Relaxed structures: K9Te3H2F

In K9Te3H2F, one Te atom in 6 (site 2 of 2) was replaced by Cl or Sb. All runs used one cell of 30 atoms, in which the atoms and the lattice relaxed.

K9Te3H2F (P-3m1), relaxed in PBEsol (Quantum ESPRESSO):
{"group": "P-3m1", "cell": {"a": 7.416, "c": 9.085}, "sites": [["F", "1a", 0, 0, 0], ["H", "2d", "1/3", "2/3", 0.6686], ["K", "3f", 0, 0.5, 0.5], ["K", "6i", 0.1651, 0.3301, 0.8354], ["Te", "1b", 0, 0, 0.5], ["Te", "2d", "1/3", "2/3", 0.1664]]}

Cl substituting for Te (site 2 of 2) in K9Te3H2F (P-3m1), 1 in 6, spin-polarized, relaxed in PBEsol (Quantum ESPRESSO):
30
Lattice="-5.3956 -0.1329 5.1125 0.0913 -5.1172 5.3367 11.631 10.1624 10.7904" pbc="T T T"
K -0.216 0.07 2.677
H -0.662 -4.419 5.346
H 0.812 -0.595 5.332
K 0.797 2.199 5.516
K -1.661 -1.636 5.785
Cl -4.138 -2.594 7.175
Te -1.881 2.123 7.879
K 1.04 -0.378 8.036
Te 3.384 2.392 8.036
K 5.881 5.131 8.046
K -3.634 -3.38 10.097
K -1.849 -0.289 10.438
H 0.542 4.927 10.529
F 0.786 -0.296 10.635
K 0.694 2.291 10.56
K 3.177 5.061 10.592
K 3.383 -0.203 10.738
K 5.92 2.569 10.708
H 5.813 5.199 10.676
K 8.455 5.338 10.708
K 0.656 -0.22 13.219
Te 3.223 2.505 13.271
K 5.766 5.212 13.316
Te 8.256 8.017 13.339
Te 8.461 2.748 13.39
K 5.552 7.921 15.668
F 5.64 5.295 15.892
K 5.751 2.716 15.991
K 8.271 5.309 16.055
K 5.439 5.403 18.517

Sb substituting for Te (site 2 of 2) in K9Te3H2F (P-3m1), 1 in 6, spin-polarized, relaxed in PBEsol (Quantum ESPRESSO):
{"group": "P-3m1", "cell": {"a": 7.424, "c": 18.251}, "sites": [["F", "2c", 0, 0, 0.252], ["H", "2d", "1/3", "2/3", 0.0853], ["H", "2d", "1/3", "2/3", 0.5839], ["K", "3e", 0, 0.5, 0], ["K", "3f", 0, 0.5, 0.5], ["K", "6i", 0.1651, 0.3301, 0.6669], ["K", "6i", 0.1656, 0.3313, 0.1697], ["Sb", "1a", 0, 0, 0], ["Te", "1b", 0, 0, 0.5], ["Te", "2d", "1/3", "2/3", 0.3343], ["Te", "2d", "1/3", "2/3", 0.8327]]}
